Relaxed surfaces of Li4Ni3Mn3W2O16 (Cm)

Miller indices refer to the conventional cell with roughly a = 10.4 Å, b = 5.9 Å, c = 9.8 Å, beta = 91.3°. A slab's termination, or an adsorbate's site, needn't be the most stable one. Unless it was free, the lattice is the bulk crystal's, which may come from another functional.

A (010) slab with H2O added as an adsorbate (2 H, 12 Li, 9 Mn, 9 Ni, 49 O and 6 W atoms, net moment 3 μB), relaxed in r2SCAN with the first 50 atoms held:
87
Lattice="9.5914 0 0 0.3112 10.2419 0 0 0 23.3216" pbc="T T F"
O 1.392 9.349 6.137
Mn 2.249 0.725 6.171
O 5.864 0.783 6.284
O 3.528 2.271 6.272
Ni 7.298 9.476 6.299
O 8.511 7.812 6.403
W 0.403 8.621 7.441
W 4.916 1.753 7.458
Li 0.185 5.309 7.477
O 7.949 5.321 7.483
O 6.258 8.416 7.482
O 8.647 10.078 7.538
O 1.222 1.706 7.585
O 5.724 3.343 7.607
O 3.086 5.071 7.557
Li 4.89 5.066 7.624
O 3.453 0.154 7.747
Ni 2.354 3.362 7.665
O 1.145 6.974 7.718
Mn 7.41 6.966 7.746
Li 8.952 1.564 7.81
Li 4.454 8.675 7.773
Mn 2.227 0.931 8.946
O 3.442 2.318 8.934
Ni 7.054 4.297 8.915
O 8.456 7.843 8.909
O 1.276 9.486 8.901
O 5.816 0.991 9.013
O 0.945 4.149 8.972
Mn 2.402 6.005 8.958
O 6.013 6.135 8.965
Ni 7.283 9.467 8.975
O 3.779 7.63 9.128
O 8.241 2.595 9.184
Li 0.02 0.033 10.408
O 2.995 0.051 10.409
Li 4.81 0.148 10.41
O 7.839 0.191 10.412
O 1.098 1.718 10.408
Mn 7.001 1.828 10.411
Li 4.144 3.441 10.417
O 6.093 3.425 10.411
W 9.604 3.514 10.415
O 8.404 4.933 10.414
O 3.642 5.365 10.412
O 1.455 6.805 10.397
Li 9.112 6.823 10.409
W 5.055 7.017 10.408
Ni 2.415 8.53 10.413
O 6.022 8.563 10.409
O 8.247 2.591 11.64
O 3.771 7.643 11.682
O 5.821 0.998 11.812
Ni 7.275 9.469 11.844
Mn 2.235 0.921 11.876
O 3.434 2.326 11.898
O 0.954 4.143 11.858
Ni 7.054 4.293 11.908
Mn 2.404 6.01 11.852
O 6.001 6.133 11.853
O 8.432 7.838 11.905
O 1.272 9.493 11.926
Li 8.983 1.55 13
Li 4.445 8.689 13.023
O 3.46 0.167 13.079
O 1.129 6.963 13.076
Mn 7.392 6.964 13.074
O 5.755 3.338 13.202
Ni 2.35 3.369 13.176
Li 4.895 5.056 13.195
O 1.25 1.695 13.267
O 3.101 5.092 13.263
Li 0.176 5.307 13.327
O 7.941 5.324 13.34
O 6.234 8.413 13.346
O 8.631 10.081 13.28
W 4.9 1.769 13.355
W 0.385 8.608 13.369
O 8.487 7.808 14.413
O 3.556 2.352 14.512
Ni 7.283 9.481 14.508
O 5.78 0.758 14.605
Mn 2.251 0.697 14.705
O 1.346 9.291 14.702
H 4.531 0.321 15.829
O 3.666 0.079 16.24
H 4.032 9.396 16.498

A (010) slab with NH3 added as an adsorbate (3 H, 12 Li, 9 Mn, 1 N, 9 Ni, 48 O and 6 W atoms, net moment 3 μB), relaxed in r2SCAN with the first 50 atoms held:
88
Lattice="9.5914 0 0 0.3112 10.2419 0 0 0 23.3216" pbc="T T F"
O 1.392 9.349 6.137
Mn 2.249 0.725 6.171
O 5.864 0.783 6.284
O 3.528 2.271 6.272
Ni 7.298 9.476 6.299
O 8.511 7.812 6.403
W 0.403 8.621 7.441
W 4.916 1.753 7.458
Li 0.185 5.309 7.477
O 7.949 5.321 7.483
O 6.258 8.416 7.482
O 8.647 10.078 7.538
O 1.222 1.706 7.585
O 5.724 3.343 7.607
O 3.086 5.071 7.557
Li 4.89 5.066 7.624
O 3.453 0.154 7.747
Ni 2.354 3.362 7.665
O 1.145 6.974 7.718
Mn 7.41 6.966 7.746
Li 8.952 1.564 7.81
Li 4.454 8.675 7.773
Mn 2.227 0.931 8.946
O 3.442 2.318 8.934
Ni 7.054 4.297 8.915
O 8.456 7.843 8.909
O 1.276 9.486 8.901
O 5.816 0.991 9.013
O 0.945 4.149 8.972
Mn 2.402 6.005 8.958
O 6.013 6.135 8.965
Ni 7.283 9.467 8.975
O 3.779 7.63 9.128
O 8.241 2.595 9.184
Li 0.02 0.033 10.408
O 2.995 0.051 10.409
Li 4.81 0.148 10.41
O 7.839 0.191 10.412
O 1.098 1.718 10.408
Mn 7.001 1.828 10.411
Li 4.144 3.441 10.417
O 6.093 3.425 10.411
W 9.604 3.514 10.415
O 8.404 4.933 10.414
O 3.642 5.365 10.412
O 1.455 6.805 10.397
Li 9.112 6.823 10.409
W 5.055 7.017 10.408
Ni 2.415 8.53 10.413
O 6.022 8.563 10.409
O 8.24 2.592 11.64
O 3.781 7.646 11.686
O 5.808 0.998 11.811
Mn 2.229 0.926 11.859
O 3.411 2.327 11.896
O 0.95 4.148 11.855
Ni 7.047 4.294 11.909
Mn 2.411 6.014 11.853
O 6.009 6.143 11.858
O 8.466 7.841 11.914
O 1.268 9.478 11.916
Ni 7.288 9.477 11.873
Li 8.957 1.514 12.964
Li 4.504 8.683 13.031
O 3.451 0.147 13.065
O 1.178 6.981 13.078
Mn 7.416 6.959 13.078
O 1.212 1.699 13.227
O 5.713 3.349 13.221
Ni 2.338 3.36 13.177
Li 4.885 5.07 13.182
O 3.093 5.081 13.268
Li 0.185 5.333 13.322
O 7.942 5.306 13.337
O 8.631 10.048 13.3
W 4.906 1.755 13.362
O 6.3 8.433 13.376
W 0.388 8.611 13.37
O 8.563 7.727 14.406
O 5.824 0.798 14.547
O 3.499 2.271 14.549
Mn 2.245 0.709 14.622
O 1.342 9.366 14.714
Ni 7.325 9.442 14.659
H 9.319 9.987 16.085
N 8.33 10.104 16.301
H 7.828 0.847 16.448
H 8.15 9.62 17.173

A (010) slab with NH3 added as an adsorbate (3 H, 12 Li, 9 Mn, 1 N, 9 Ni, 48 O and 6 W atoms, net moment 3 μB), relaxed in r2SCAN with the first 50 atoms held:
88
Lattice="9.5914 0 0 0.3112 10.2419 0 0 0 23.3216" pbc="T T F"
O 1.392 9.349 6.137
Mn 2.249 0.725 6.171
O 5.864 0.783 6.284
O 3.528 2.271 6.272
Ni 7.298 9.476 6.299
O 8.511 7.812 6.403
W 0.403 8.621 7.441
W 4.916 1.753 7.458
Li 0.185 5.309 7.477
O 7.949 5.321 7.483
O 6.258 8.416 7.482
O 8.647 10.078 7.538
O 1.222 1.706 7.585
O 5.724 3.343 7.607
O 3.086 5.071 7.557
Li 4.89 5.066 7.624
O 3.453 0.154 7.747
Ni 2.354 3.362 7.665
O 1.145 6.974 7.718
Mn 7.41 6.966 7.746
Li 8.952 1.564 7.81
Li 4.454 8.675 7.773
Mn 2.227 0.931 8.946
O 3.442 2.318 8.934
Ni 7.054 4.297 8.915
O 8.456 7.843 8.909
O 1.276 9.486 8.901
O 5.816 0.991 9.013
O 0.945 4.149 8.972
Mn 2.402 6.005 8.958
O 6.013 6.135 8.965
Ni 7.283 9.467 8.975
O 3.779 7.63 9.128
O 8.241 2.595 9.184
Li 0.02 0.033 10.408
O 2.995 0.051 10.409
Li 4.81 0.148 10.41
O 7.839 0.191 10.412
O 1.098 1.718 10.408
Mn 7.001 1.828 10.411
Li 4.144 3.441 10.417
O 6.093 3.425 10.411
W 9.604 3.514 10.415
O 8.404 4.933 10.414
O 3.642 5.365 10.412
O 1.455 6.805 10.397
Li 9.112 6.823 10.409
W 5.055 7.017 10.408
Ni 2.415 8.53 10.413
O 6.022 8.563 10.409
O 8.248 2.591 11.64
O 3.77 7.644 11.681
O 5.818 1 11.808
Ni 7.271 9.469 11.843
Mn 2.238 0.922 11.879
O 3.432 2.325 11.898
O 0.955 4.142 11.858
Ni 7.055 4.292 11.908
Mn 2.404 6.011 11.852
O 5.999 6.132 11.852
O 8.427 7.835 11.905
O 1.272 9.492 11.927
Li 8.983 1.546 12.994
Li 4.442 8.69 13.024
O 3.459 0.17 13.097
O 1.122 6.957 13.072
Mn 7.387 6.963 13.076
O 5.763 3.342 13.201
Ni 2.354 3.372 13.174
Li 4.894 5.051 13.18
O 1.249 1.696 13.272
O 3.101 5.097 13.265
Li 0.17 5.303 13.308
O 7.937 5.323 13.344
O 6.23 8.414 13.342
O 8.629 10.079 13.277
W 4.909 1.772 13.362
W 0.379 8.604 13.363
O 8.478 7.807 14.415
O 3.567 2.378 14.509
Ni 7.278 9.483 14.504
O 5.804 0.773 14.593
Mn 2.243 0.7 14.704
O 1.333 9.277 14.704
H 4.402 0.394 16.091
N 3.461 0.248 16.469
H 3.711 9.548 16.837
H 3.351 0.891 17.244

A (010) slab (12 Li, 9 Mn, 9 Ni, 48 O and 6 W atoms, net moment 3 μB), relaxed in r2SCAN with the first 50 atoms held:
84
Lattice="9.5914 0 0 0.3112 10.2419 0 0 0 23.3216" pbc="T T F"
O 1.392 9.349 6.137
Mn 2.249 0.725 6.171
O 5.864 0.783 6.284
O 3.528 2.271 6.272
Ni 7.298 9.476 6.299
O 8.511 7.812 6.403
W 0.403 8.621 7.441
W 4.916 1.753 7.458
Li 0.185 5.309 7.477
O 7.949 5.321 7.483
O 6.258 8.416 7.482
O 8.647 10.078 7.538
O 1.222 1.706 7.585
O 5.724 3.343 7.607
O 3.086 5.071 7.557
Li 4.89 5.066 7.624
O 3.453 0.154 7.747
Ni 2.354 3.362 7.665
O 1.145 6.974 7.718
Mn 7.41 6.966 7.746
Li 8.952 1.564 7.81
Li 4.454 8.675 7.773
Mn 2.227 0.931 8.946
O 3.442 2.318 8.934
Ni 7.054 4.297 8.915
O 8.456 7.843 8.909
O 1.276 9.486 8.901
O 5.816 0.991 9.013
O 0.945 4.149 8.972
Mn 2.402 6.005 8.958
O 6.013 6.135 8.965
Ni 7.283 9.467 8.975
O 3.779 7.63 9.128
O 8.241 2.595 9.184
Li 0.02 0.033 10.408
O 2.995 0.051 10.409
Li 4.81 0.148 10.41
O 7.839 0.191 10.412
O 1.098 1.718 10.408
Mn 7.001 1.828 10.411
Li 4.144 3.441 10.417
O 6.093 3.425 10.411
W 9.604 3.514 10.415
O 8.404 4.933 10.414
O 3.642 5.365 10.412
O 1.455 6.805 10.397
Li 9.112 6.823 10.409
W 5.055 7.017 10.408
Ni 2.415 8.53 10.413
O 6.022 8.563 10.409
O 8.241 2.593 11.64
O 3.775 7.64 11.685
O 5.81 0.996 11.807
Ni 7.279 9.468 11.846
Mn 2.235 0.927 11.865
O 3.426 2.326 11.902
O 0.952 4.146 11.856
Ni 7.05 4.297 11.91
Mn 2.405 6.008 11.853
O 6.009 6.138 11.855
O 8.45 7.842 11.909
O 1.268 9.481 11.914
Li 8.959 1.559 13.01
O 3.459 0.151 13.069
O 1.142 6.972 13.087
Mn 7.406 6.965 13.075
Li 4.452 8.669 13.051
O 1.228 1.703 13.234
O 5.72 3.343 13.215
Ni 2.349 3.361 13.18
Li 4.89 5.07 13.207
O 3.095 5.085 13.266
Li 0.185 5.314 13.347
O 7.946 5.322 13.34
O 6.256 8.417 13.341
O 8.643 10.077 13.281
W 4.914 1.752 13.367
W 0.398 8.618 13.374
O 8.511 7.81 14.416
O 5.863 0.784 14.542
Ni 7.298 9.477 14.522
Mn 2.25 0.713 14.644
O 3.524 2.27 14.553
O 1.391 9.344 14.678
